Relaxed point defects in Cd3B2O6 (Pnnm)

Each is one defect in a periodic cell, named by the atoms that it adds and removes. Nearby atoms may have rearranged, and its site needn't be the most stable one. Unless it was free, the lattice is the bulk crystal's, which may come from another functional.

One interstitial H atom (B16Cd24HO48, charge -1), loosely relaxed in r2SCAN:
89
Lattice="-5.9949 0 9.0331 -5.9949 0 -9.0331 -5.9949 -9.5772 0" pbc="T T T"
O -10.658 -6.326 -7.856
O -7.854 -2.923 -7.721
Cd -9.013 -4.789 -7.339
Cd -6.015 -2.595 -6.306
Cd -11.961 -7.18 -6.235
O -10.292 -8.727 -5.739
O -10.341 -3.952 -5.701
O -7.639 -0.838 -5.724
O -7.776 -5.68 -5.637
B -10.568 -9.432 -4.568
Cd -8.984 -2.379 -4.634
O -4.929 -1.179 -4.577
O -13.037 -8.405 -4.52
Cd -8.993 -7.219 -4.508
O -10.903 -5.956 -4.473
B -7.471 -4.976 -4.475
B -10.555 -4.624 -4.502
O -7.101 -3.652 -4.498
B -7.407 -0.157 -4.538
O -10.325 -8.733 -3.379
O -7.68 -0.855 -3.362
O -7.672 -5.668 -3.285
O -10.282 -3.912 -3.34
Cd -11.981 -7.162 -2.775
Cd -6.015 -2.386 -2.842
Cd -8.998 -9.531 -1.774
Cd -14.967 -9.568 -1.74
Cd -9.017 -4.787 -1.697
O -13.307 -8.036 -1.19
O -7.266 -8.02 -1.211
O -7.313 -3.227 -1.193
O -10.648 -1.512 -1.209
O -4.71 -1.508 -1.227
O -10.748 -6.293 -1.065
O -13.229 -3.258 -1.002
O -1.908 -1.098 -0.165
O -10.046 -8.395 -0.098
Cd -6.006 -4.808 -0.076
O -4.165 -3.559 -0.084
B -4.491 -2.229 -0.056
Cd -17.953 -9.556 -0.013
Cd -11.983 -9.557 -0.011
O -16.028 -8.351 0.009
B -13.535 -7.334 -0.006
B -7.521 -7.336 -0.027
B -10.361 -7.062 0.039
B -4.405 -7.024 0
O -13.914 -6.019 -0.007
O -7.889 -6.011 -0.034
O -9.98 -3.521 -0.045
B -7.558 -2.551 -0.006
B -1.697 -2.45 0.05
B -10.404 -2.222 -0.032
O -7.915 -1.218 0.002
Cd -11.963 -4.767 0.235
O -4.721 -1.549 1.141
O -13.249 -8.01 1.18
O -7.279 -8.021 1.16
O -7.302 -3.246 1.174
O -10.713 -1.559 1.156
O -10.401 -6.489 1.287
Cd -2.976 -0.04 1.644
Cd -8.97 -4.782 1.706
Cd -8.982 -0.013 1.687
H -11.94 -4.456 2.007
Cd -11.957 -7.073 2.787
Cd -5.995 -2.407 2.805
O -10.283 -8.745 3.297
O -7.595 -5.628 3.33
O -7.659 -0.849 3.311
O -10.045 -3.935 3.473
Cd -8.969 -7.191 4.4
B -10.531 -9.419 4.488
O -13.027 -8.403 4.483
O -10.875 -5.934 4.539
B -7.405 -4.943 4.527
O -4.916 -1.165 4.509
B -7.387 -0.151 4.482
B -10.456 -4.621 4.598
O -7.038 -3.617 4.563
Cd -8.974 -2.357 4.583
O -10.272 -8.712 5.661
O -7.702 -5.648 5.69
O -7.635 -0.842 5.673
O -10.326 -3.935 5.801
Cd -11.94 -7.182 6.209
Cd -5.987 -2.415 6.274
Cd -8.943 -4.781 7.367
O -10.645 -6.348 7.846

One interstitial H atom (B40Cd60HO120, charge +1), relaxed in r2SCAN:
221
Lattice="-5.9949 9.5772 -9.0331 -5.9949 9.5772 9.0331 5.9949 14.3659 0" pbc="T T T"
O -1.314 20.695 -7.849
O -4.381 12.607 -7.698
Cd -2.897 14.505 -7.312
Cd -2.995 19.159 -7.329
H -3.983 11.961 -7.078
Cd -6.006 16.763 -6.231
Cd 0.031 16.79 -6.215
Cd -0.004 21.553 -6.23
Cd -6.186 11.953 -6.121
O -4.307 10.508 -5.778
O -7.754 13.526 -5.684
O -1.713 13.51 -5.684
O -4.324 15.22 -5.734
O -1.689 18.294 -5.702
O -4.31 20.005 -5.702
O 1.694 20.024 -5.706
O -1.692 23.103 -5.695
O -4.902 8.463 -4.594
B -4.545 9.787 -4.592
O -4.947 13.191 -4.568
B -4.569 14.517 -4.557
Cd -2.998 7.194 -4.499
B -1.438 9.425 -4.516
O -1.078 10.75 -4.522
B -7.457 14.215 -4.505
B -1.433 14.218 -4.514
O -7.076 15.531 -4.518
O -1.076 15.543 -4.536
Cd -3.001 16.762 -4.508
O -4.92 17.983 -4.522
O 1.088 18.007 -4.511
B -1.438 18.992 -4.522
B -4.558 19.31 -4.519
B 1.44 19.335 -4.524
O -1.073 20.318 -4.526
Cd -3.004 21.537 -4.529
O -4.92 22.777 -4.524
B -1.458 23.768 -4.496
B -4.562 24.104 -4.513
O -1.121 25.102 -4.453
Cd -2.98 12.004 -4.409
Cd -3.046 26.352 -4.426
O -4.298 10.46 -3.395
O -4.298 15.192 -3.369
O -7.663 18.278 -3.361
O -1.697 8.74 -3.332
O -7.678 13.512 -3.324
O -1.66 13.537 -3.318
O 1.682 15.229 -3.336
O -1.687 18.301 -3.337
O -4.308 20.002 -3.337
O 1.68 20.037 -3.342
O -1.696 23.054 -3.328
O -4.328 24.786 -3.317
Cd -5.993 11.984 -2.791
Cd 0.017 11.977 -2.813
Cd -5.979 16.745 -2.818
Cd -0.001 16.766 -2.815
Cd -5.99 21.543 -2.823
Cd -0.003 21.555 -2.823
Cd -3.011 9.591 -1.713
Cd -8.995 14.372 -1.7
Cd -2.99 14.389 -1.697
Cd 2.987 14.368 -1.709
Cd -8.951 19.104 -1.747
Cd -2.993 19.159 -1.702
Cd 2.968 19.155 -1.715
Cd -2.993 23.933 -1.698
O -1.362 6.368 -1.223
O 1.305 8.014 -1.171
O -4.692 8.054 -1.199
O -1.312 11.12 -1.194
O -4.669 12.834 -1.189
O 1.311 12.834 -1.179
O -7.284 15.886 -1.188
O -1.299 15.908 -1.182
O 4.697 15.906 -1.195
O -10.667 17.594 -1.209
O -4.679 17.611 -1.186
O 1.321 17.612 -1.183
O -7.285 20.692 -1.178
O -1.306 20.694 -1.183
O -4.681 22.4 -1.19
O -7.31 25.49 -1.196
O -1.31 25.478 -1.179
O -4.69 27.196 -1.192
Cd -0.05 4.857 -0.135
O -10.027 20.303 -0.067
O -1.881 3.563 0.009
O 1.897 5.989 0.024
B -1.584 7.044 -0.021
B 1.553 7.333 0.014
B -4.444 7.357 -0.016
O -1.934 8.367 0.002
Cd 0 9.579 0
O -4.075 10.809 -0.011
O 1.917 10.808 -0.002
B -1.557 11.812 -0.009
B 4.429 11.81 0.002
B -4.428 12.137 -0.005
B 1.56 12.137 0.002
O -7.915 13.134 0
O -1.921 13.138 -0.003
O 4.062 13.137 0.004
Cd -5.989 14.357 0.004
Cd 0.004 14.37 0.002
O -4.069 15.597 0.005
O 1.946 15.601 0.011
B -7.534 16.581 -0.01
B -1.554 16.599 0.002
B 4.48 16.604 -0.012
B -10.424 16.909 -0.021
B -4.433 16.923 -0.001
B 1.572 16.925 0.004
O -7.895 17.909 -0.023
O -1.923 17.923 0.002
Cd -5.985 19.159 0.003
Cd -0.005 19.153 0.003
O -4.074 20.387 0.004
O 1.915 20.396 -0.016
B -7.552 21.388 -0.003
B -1.561 21.384 0.001
B -10.345 21.608 0.004
B -4.44 21.712 -0.002
O -7.926 22.717 -0.013
O -1.929 22.709 0.005
Cd -5.98 23.946 -0.043
Cd -0.01 23.944 0.014
O -4.067 25.182 -0.004
B -7.53 26.2 -0.021
B -1.562 26.174 0.004
B -4.431 26.508 -0.008
O -7.918 27.513 -0.017
Cd -5.991 28.74 0
O -4.059 29.955 -0.005
O -1.304 6.329 1.145
O -4.692 8.046 1.169
O 1.323 8.033 1.19
O -1.306 11.116 1.172
O -4.681 12.826 1.18
O 1.314 12.83 1.184
O -7.296 15.9 1.181
O -1.303 15.903 1.183
O 4.77 15.904 1.159
O -10.687 17.61 1.157
O -4.689 17.616 1.181
O 1.318 17.623 1.181
O -7.349 20.697 1.189
O -1.311 20.689 1.183
O -4.707 22.408 1.175
O -7.243 25.518 1.161
O -1.313 25.482 1.187
O -4.675 27.209 1.172
Cd -3.007 9.592 1.699
Cd -8.982 14.361 1.71
Cd -2.993 14.37 1.707
Cd 2.995 14.371 1.709
Cd -8.957 19.039 1.696
Cd -2.996 19.154 1.706
Cd 2.977 19.182 1.691
Cd -3.007 23.943 1.704
Cd -5.999 11.974 2.813
Cd 0.002 11.97 2.805
Cd -5.98 16.743 2.814
Cd 0.001 16.761 2.81
Cd -6.007 21.548 2.809
Cd -0.01 21.562 2.806
O -1.689 8.72 3.311
O -4.308 10.442 3.34
O -1.686 13.507 3.332
O 1.698 15.233 3.349
O -7.667 18.291 3.342
O -1.697 18.291 3.334
O -4.314 20.013 3.331
O 1.668 20.028 3.324
O -1.692 23.089 3.334
O -4.3 24.811 3.334
O -7.68 13.51 3.352
O -4.297 15.206 3.369
Cd -3.008 7.189 4.497
O -4.923 8.427 4.523
B -1.428 9.406 4.494
B -4.561 9.751 4.525
O -1.07 10.732 4.505
Cd -2.987 11.966 4.487
O -4.92 13.191 4.55
B -7.427 14.209 4.531
B -1.441 14.199 4.517
O -7.068 15.535 4.522
O -1.079 15.524 4.52
Cd -2.997 16.755 4.521
O -4.916 17.99 4.513
O 1.051 18.008 4.508
B -1.447 18.989 4.513
B -4.557 19.319 4.513
B 1.426 19.331 4.506
O -1.084 20.315 4.511
Cd -3.004 21.552 4.505
O -4.924 22.789 4.507
B -1.441 23.78 4.518
B -4.558 24.114 4.512
O -1.073 25.105 4.519
Cd -2.991 26.339 4.527
B -4.557 14.517 4.552
O -4.304 10.446 5.709
O -7.67 13.518 5.719
O -1.698 13.501 5.698
O -4.321 15.209 5.74
O -1.7 18.299 5.699
O -4.309 20.01 5.697
O 1.696 20.015 5.689
O -1.694 23.087 5.701
Cd -5.991 11.963 6.217
Cd -5.998 16.791 6.207
Cd -0.012 16.773 6.211
Cd -0.011 21.535 6.205
Cd -2.977 14.379 7.331
Cd -3.003 19.161 7.326
O -1.309 20.697 7.853
O -4.757 12.841 8.025
Cd -0.006 23.903 8.966
